Relaxed crystal structures

Ba2VO4 (I4/mmm), relaxed in HSE06:
{"group": "I4/mmm", "cell": {"a": 4.019, "c": 13.017}, "sites": [["Ba", "4e", 0, 0, 0.3603], ["V", "2a", 0, 0, 0], ["O", "4c", 0, 0.5, 0], ["O", "4e", 0, 0, 0.1431]]}
